Relaxed structures from a DFT study of interstitial Zn in GaAlAs2 (P-4m2)

They can include metastable forms and reference structures, such as a clean host or a free molecule. Learned potentials proposed many of the starting structures, and made any amorphous part.

A periodic cell (Al12As24Ga12Zn, charge +2), relaxed in DD-RSH-CAM:
49
Lattice="-4.0142 -8.0284 -5.6691 4.0142 -8.0284 5.6691 -8.0284 4.0142 5.6691" pbc="T T T"
Zn -3.999 -8.015 -2.808
Al -6.07 -5.966 -2.822
As -2.007 -12.066 -1.409
As -6.059 -8.033 -1.387
As -1.936 -8.032 -1.379
As -6.006 -4.001 -1.406
As -2.014 -3.995 -1.41
Ga -4.008 -12.046 0.022
Ga -8.011 -4.006 0.008
Ga -4.012 -4.015 0.024
Ga -4 -8.035 0.113
As 0.013 -14.005 1.41
As -7.985 -6.006 1.436
As -7.992 -2.006 1.424
As -4.014 -2.006 1.425
As 0.02 -2.045 1.414
As -3.996 -10.062 1.457
As 0.014 -10.042 1.468
As -3.994 -6.003 1.453
As 0.017 -6.013 1.467
Al -6.004 -10.036 2.85
Al -2.049 -2.067 2.848
Al -9.956 -1.957 2.843
Al -6.003 -2.015 2.844
Al -1.998 -10.028 2.865
Al -9.96 -6.072 2.852
Al -5.993 -6.034 2.86
Al -1.997 -6.032 2.862
As -5.983 -12.043 4.238
As -5.981 -8.039 4.249
As 1.997 -8.033 4.239
As -5.989 -4.018 4.239
As -6.001 0.008 4.224
As -1.992 -8.03 4.254
As -1.988 -4.034 4.262
Ga -8 -7.92 5.602
Ga -8.011 -0.1 5.606
Ga -3.983 -8.021 5.688
Ga 0.006 -8.033 5.676
Ga -3.994 -4.029 5.679
Ga -7.888 -4.013 5.766
Ga -4.11 -0.009 5.769
As -3.997 -6.024 7.103
As -0.003 -6.03 7.089
As -3.989 -2.032 7.111
Al -5.984 -6.018 8.511
Al -1.997 -6.008 8.5
Al -5.986 -2.016 8.517
Ga -3.999 -4.011 11.253

A periodic cell (Al12As24Ga12Zn, charge +1, net moment 1 μB), relaxed in DD-RSH-CAM:
49
Lattice="-4.0142 -8.0284 -5.6691 4.0142 -8.0284 5.6691 -8.0284 4.0142 5.6691" pbc="T T T"
Zn -4.048 -8.025 -2.845
Al -6.058 -5.99 -2.834
As -2.02 -4.015 -1.45
As -2.014 -12.043 -1.431
As -6.103 -8.033 -1.37
As -1.96 -8.021 -1.383
As -6.018 -4.006 -1.427
Ga -4.011 -12.041 0.003
Ga -8.028 -4.01 -0.011
Ga -4.008 -4.016 -0.008
Ga -4.025 -8.027 0.092
As 0.002 -13.986 1.37
As -4.011 -10.056 1.446
As 0.003 -10.039 1.438
As -8.026 -5.995 1.436
As -4.01 -5.993 1.44
As 0.002 -6.014 1.443
As 0.001 -2.071 1.374
As -8.009 -2.008 1.405
As -4.02 -2.018 1.413
Al -6.022 -10.035 2.832
Al -2.003 -10.029 2.844
Al -10.008 -6.044 2.839
Al -6.014 -6.013 2.835
Al -2.006 -6.027 2.845
Al 2.007 -6.028 2.848
Al -9.991 -1.977 2.815
Al -6.014 -2.02 2.828
Al -2.044 -2.047 2.837
As -6.003 -12.044 4.216
As -5.987 -8.023 4.207
As -2 -8.03 4.239
As 1.978 -8.038 4.23
As -6.013 -4.014 4.24
As -2.003 -4.027 4.249
As -6.005 -0.005 4.206
Ga -7.999 -7.924 5.585
Ga -8.019 -0.104 5.583
Ga -4.001 -8.024 5.664
Ga -0.005 -8.037 5.675
Ga -7.941 -4.01 5.746
Ga -4.013 -4.026 5.671
Ga -4.118 -0.012 5.775
As -4.008 -6.027 7.09
As -0.004 -6.025 7.079
As -4.024 -2.044 7.121
Al -6.006 -6.024 8.492
Al -2.003 -6.019 8.488
Ga -4.015 -4.014 11.254

A periodic cell (Al12As24Ga12Zn), relaxed in DD-RSH-CAM:
49
Lattice="-4.0142 -8.0284 -5.6691 4.0142 -8.0284 5.6691 -8.0284 4.0142 5.6691" pbc="T T T"
Al -2.034 -10.072 -2.765
Al -6.032 -6.058 -2.84
Al -2.038 -6.004 -2.767
As -5.909 -4.015 -1.515
As -2.057 -12.086 -1.389
As -6.01 -8.038 -1.407
As -2.021 -3.98 -1.399
As -2.057 -8.038 -1.347
Ga -7.848 -4.002 -0.074
Ga -0.037 -12.04 0.004
Ga -0.021 -8.017 0.031
Ga -4.005 -4.007 0.039
Ga -0.013 -4.028 0.01
Ga -4.034 -8.035 0.091
Zn -10.006 -4.026 1.333
As -0.03 -14.045 1.418
As -0.011 -10.037 1.404
As -8.032 -6.038 1.43
As -0.033 -6.008 1.435
As -8.038 -1.97 1.431
As -0.042 -2.05 1.439
As -4.052 -10.062 1.469
As -4.045 -6.002 1.463
As -4.032 -2.007 1.453
Al -2.006 -10.009 2.808
Al 1.974 -10.048 2.825
Al 1.971 -6.012 2.83
Al -6.055 -10.033 2.854
Al -6.043 -6.015 2.866
Al -2.027 -6.011 2.851
Al -6.037 -2 2.854
Al -2.028 -2.018 2.865
As -6.013 -12.042 4.247
As -2.027 -8.027 4.238
As 1.901 -8.034 4.186
As -6.051 -8.028 4.256
As -6.056 -4.005 4.254
As -2.041 -4.019 4.27
As -6.035 0.001 4.257
Ga 3.872 -8.046 5.614
Ga -4.027 -8.001 5.674
Ga -0.041 -8.038 5.692
Ga -4.052 -4.011 5.691
Ga -0.048 -4.031 5.712
Ga -4.009 -0.016 5.673
As -4.036 -6.012 7.114
As -0.026 -6.04 7.12
As -4.042 -2.009 7.111
Al -2.026 -6.029 8.517

A periodic cell (Al12As24Ga12Zn, charge +1, atomic moments summing to 0.6 μB), relaxed in r2SCAN:
49
Lattice="-4.0142 -8.0284 -5.6691 4.0142 -8.0284 5.6691 -8.0284 4.0142 5.6691" pbc="T T T"
Al -6.013 -6.017 -2.851
Al -2.035 -10.066 -2.83
Al -2.034 -6.001 -2.832
As -6.005 -8.03 -1.457
As -1.999 -12.051 -1.416
As -2.085 -8.034 -1.361
As -6.002 -4.015 -1.446
As -2 -4.01 -1.424
Ga -8.029 -4.014 -0.08
Ga -4.01 -4.01 -0.013
Ga -0.004 -0.011 0.009
Ga -4.117 -8.039 0.105
Ga -0.012 -8.029 0.087
As 0.002 -14.055 1.407
As -4.026 -10.075 1.447
As 0.001 -10.056 1.442
As -8.028 -6.08 1.37
As -4.016 -5.992 1.433
As 0.003 -5.995 1.435
As -3.997 -2.009 1.401
As -0.002 -2.02 1.411
As -8.027 -1.95 1.366
Al -6.024 -10.04 2.85
Al -2.009 -10.035 2.832
Al 2.009 -10.031 2.844
Al -6.004 -6.031 2.839
Al -2.003 -6.014 2.834
Al 2.007 -6.025 2.846
Zn -8.068 -4.011 2.823
Al -5.985 -1.987 2.813
Al -2 -2.018 2.827
As -6.051 -12.053 4.236
As -6.03 -8.022 4.24
As -1.972 -8.024 4.215
As 2.018 -8.029 4.243
As -1.997 -4.014 4.243
As -6.037 -0.005 4.22
As -5.982 -4.005 4.293
Ga -3.986 -7.929 5.586
Ga -4.007 -0.1 5.582
Ga -8.023 -8.028 5.672
Ga 0.016 -8.025 5.663
Ga -3.93 -4.009 5.74
Ga 0.004 -4.029 5.668
Ga -8.021 -0.002 5.66
As -4.012 -6.026 7.102
As 0.009 -6.028 7.085
As -4.015 -1.998 7.107
Al -1.991 -6.024 8.492
